Relaxed structures from a DFT study of SiCl4 adsorbed on amorphous SiO2 with 2.1 OSiMe3 and 2.1 OH per nm²

They can include metastable forms and reference structures, such as a clean host or a free molecule. Learned potentials proposed many of the starting structures, and made any amorphous part.

A slab (C9Cl4H36O60Si33), relaxed in r2SCAN+rVV10 with the first 34 atoms held:
142
Lattice="12.0481 0 0 -0.1842 12.0409 0 0 0 35" pbc="T T F"
H 6.495 8.504 5
H 1.397 2.37 5.221
H 5.891 4.253 5.189
H 11.44 11.547 5.236
O 0.269 11.591 5.618
O 0.771 2.226 5.933
O 8.161 3.645 6.092
H 10.633 4.226 6.212
Si 6.606 3.958 6.436
Si 6.571 8.685 6.449
Si 0.771 0.764 6.654
O 7.192 10.182 6.744
H 2.94 4.14 6.884
Si 9.444 3.98 7.027
O 5.941 2.668 7.147
O 7.549 7.546 7.092
O 5.076 8.57 7.086
O 2.237 0.405 7.21
O 6.488 5.182 7.481
O 9.145 0.083 7.704
O 11.695 0.874 7.784
O 9.067 5.368 7.81
O 3.884 10.753 7.875
O 9.703 2.679 7.951
Si 7.654 6.183 7.968
Si 7.948 10.878 8
Si 3.326 0.06 8.346
Si 10.2 1.178 8.301
Si 4.285 9.267 8.312
O 8.806 9.659 8.647
O 2.967 8.441 8.835
O 6.863 11.426 9.101
O 5.329 9.28 9.562
O 2.308 11.819 9.685
Si 3.026 4.284 8.322
O 3.056 5.882 8.432
O 4.475 1.158 8.66
Si 5.366 2.507 8.658
O 4.385 3.733 8.998
O 1.808 3.572 9.123
O 7.344 6.414 9.544
Si 2.863 7.007 9.54
O 6.563 2.621 9.752
O 10.345 1.095 9.909
O 1.394 6.754 10.184
Si 9.186 9.493 10.216
O 10.663 10.041 10.498
Si 1.324 3.289 10.646
O 11.756 3.251 10.56
O 4.129 7.022 10.568
O 9.033 7.972 10.695
Si 7.085 11.49 10.717
O 9.062 3.176 10.774
Si 10.469 2.354 10.935
Si 4.976 8.382 10.91
Si 7.617 2.45 10.965
Si 7.704 7.085 10.968
Si 1.988 0.267 11.135
O 7.932 0.87 11.07
O 8.138 10.344 11.098
O 1.978 1.903 11.208
O 0.298 11.816 11.368
O 6.415 7.946 11.499
O 1.758 4.566 11.583
Si 1.164 6.09 11.645
O 5.825 11.331 11.726
Si 11.359 10.637 11.825
O 4.007 9.222 11.89
O 11.702 6.036 12.237
O 8.086 6.074 12.166
O 2.698 11.555 12.256
O 10.722 1.858 12.448
O 7.064 2.869 12.43
O 0.114 9.378 12.455
O 1.891 7.188 12.613
O 10.278 11.306 12.845
Si 3.332 10.233 12.96
Si 1.074 8.413 13.34
Si 5.881 11.374 13.383
Si 10.207 0.746 13.507
H 2.565 3.119 13.662
Si 8.392 6.457 13.723
H 7.328 9.66 13.745
O 8.676 1.155 13.833
Si 7.282 1.98 13.783
O 6.117 0.867 13.877
Si 11.48 6.156 13.868
O 8.262 8.085 13.891
O 2.242 9.414 13.861
O 4.49 10.763 13.935
O 7.147 10.587 13.98
O 9.906 6.074 14.152
O 0.066 7.614 14.347
H 1.281 2.146 14.396
H 8.928 8.494 14.457
C 2.09 2.85 14.607
H 7.203 4.777 14.63
O 0.172 4.959 14.615
H 3.167 5.917 14.639
O 7.336 5.739 14.694
O 11.027 0.808 14.891
H 10.694 9.663 14.918
O 7.156 3.019 15.007
H 2.837 2.329 15.213
H 1.393 11.291 15.287
Si 1.447 4.353 15.49
Cl 5.282 8 15.521
C 2.752 5.669 15.619
H 9.203 10.379 15.575
C 10.26 10.177 15.778
H 2.352 6.59 16.054
Si 11.153 11.783 16.132
C 0.942 11.561 16.243
H 3.582 5.343 16.251
H 9.785 2.904 16.438
H 7.678 0.427 16.548
H 1.604 0.44 16.59
H 10.324 9.507 16.639
Si 7.339 2.89 16.671
H 9.166 4.527 16.739
H 6.003 0.837 16.885
C 9.064 3.477 17.026
H 6.137 5.011 17.024
H 1.188 10.769 16.955
C 7.037 1.108 17.114
H -0.005 3.161 17.082
H 5.048 3.628 17.202
C 0.789 3.904 17.172
Si 5.323 8.843 17.34
C 6.053 3.998 17.422
Cl 4.115 10.463 17.403
C 10.711 0.417 17.749
H 9.633 0.58 17.747
H 0.371 4.775 17.683
H 1.575 3.487 17.806
Cl 7.22 9.395 17.8
H 11.195 1.355 18.024
H 9.333 3.382 18.08
H 7.202 0.917 18.177
H 6.158 4.052 18.508
H 10.749 11.732 18.537
Cl 4.68 7.498 18.717

A slab (C9H36O60Si32), relaxed in r2SCAN+rVV10 with the first 34 atoms held:
137
Lattice="12.0481 0 0 -0.1842 12.0409 0 0 0 31" pbc="T T F"
H 6.495 8.504 5
H 1.397 2.37 5.221
H 5.891 4.253 5.189
H 11.44 11.547 5.236
O 0.269 11.591 5.618
O 0.771 2.226 5.933
O 8.161 3.645 6.092
H 10.633 4.226 6.212
Si 6.606 3.958 6.436
Si 6.571 8.685 6.449
Si 0.771 0.764 6.654
O 7.192 10.182 6.744
H 2.94 4.14 6.884
Si 9.444 3.98 7.027
O 5.941 2.668 7.147
O 7.549 7.546 7.092
O 5.076 8.57 7.086
O 2.237 0.405 7.21
O 6.488 5.182 7.481
O 9.145 0.083 7.704
O 11.695 0.874 7.784
O 9.067 5.368 7.81
O 3.884 10.753 7.875
O 9.703 2.679 7.951
Si 7.654 6.183 7.968
Si 7.948 10.878 8
Si 3.326 0.06 8.346
Si 10.2 1.178 8.301
Si 4.285 9.267 8.312
O 8.806 9.659 8.647
O 2.967 8.441 8.835
O 6.863 11.426 9.101
O 5.329 9.28 9.562
O 2.308 11.819 9.685
Si 3.026 4.285 8.322
O 3.053 5.883 8.431
O 4.474 1.158 8.66
Si 5.366 2.508 8.658
O 4.385 3.735 8.997
O 1.808 3.572 9.124
O 7.349 6.413 9.546
Si 2.862 7.007 9.54
O 6.561 2.621 9.754
O 10.342 1.095 9.909
O 1.391 6.755 10.183
Si 9.186 9.494 10.216
O 10.659 10.054 10.496
O 11.754 3.249 10.556
Si 1.323 3.29 10.646
O 4.129 7.018 10.566
O 9.035 7.973 10.697
Si 7.083 11.489 10.717
O 9.058 3.177 10.774
Si 10.466 2.356 10.933
Si 4.975 8.38 10.908
Si 7.614 2.449 10.967
Si 7.705 7.086 10.971
Si 1.994 0.271 11.137
O 7.93 0.869 11.072
O 8.136 10.343 11.098
O 1.983 1.906 11.21
O 0.301 11.826 11.369
O 6.414 7.947 11.497
O 1.749 4.569 11.583
Si 1.154 6.091 11.642
O 5.823 11.327 11.725
Si 11.359 10.647 11.822
O 3.998 9.221 11.878
O 11.689 6.041 12.232
O 8.084 6.08 12.175
O 2.706 11.56 12.26
O 10.719 1.863 12.445
O 7.061 2.865 12.434
O 0.119 9.386 12.439
O 1.879 7.188 12.613
O 10.284 11.311 12.853
Si 3.336 10.23 12.957
Si 1.068 8.421 13.331
Si 5.888 11.362 13.383
Si 10.211 0.754 13.509
H 2.638 3.21 13.674
Si 8.389 6.464 13.732
H 7.35 9.66 13.738
O 8.679 1.158 13.838
Si 7.279 1.975 13.786
O 6.118 0.857 13.879
Si 11.475 6.17 13.864
O 8.28 8.095 13.895
O 2.24 9.415 13.855
O 4.503 10.734 13.937
O 7.165 10.587 13.968
O 9.903 6.062 14.16
O 0.043 7.638 14.335
H 1.38 2.226 14.433
H 8.959 8.501 14.445
C 2.178 2.948 14.628
H 7.173 4.813 14.644
O 0.205 4.999 14.614
H 3.215 6.036 14.615
O 7.322 5.771 14.71
O 11.04 0.831 14.887
O 7.15 3.012 15.012
H 10.718 9.682 14.972
H 2.939 2.451 15.235
H 1.415 11.389 15.155
Si 1.509 4.454 15.488
C 2.794 5.796 15.593
H 9.254 10.416 15.664
C 10.317 10.215 15.835
H 2.382 6.715 16.018
C 1.022 11.62 16.146
Si 11.226 11.824 16.126
H 3.621 5.48 16.235
H 9.812 2.904 16.407
H 1.685 0.502 16.483
H 7.758 0.415 16.551
Si 7.369 2.87 16.67
H 9.181 4.524 16.706
H 10.407 9.561 16.706
H 1.333 10.816 16.817
H 6.075 0.784 16.907
C 9.093 3.474 16.999
C 7.105 1.082 17.119
H 0.057 3.298 17.101
H 6.174 4.982 17.105
H 5.079 3.596 17.219
C 0.867 4.025 17.181
C 6.083 3.953 17.459
H 0.471 4.906 17.692
C 10.851 0.488 17.755
H 9.772 0.64 17.795
H 1.651 3.595 17.809
H 11.336 1.438 17.984
H 9.375 3.387 18.051
H 7.29 0.908 18.182
H 6.185 3.957 18.547
H 10.932 11.825 18.549
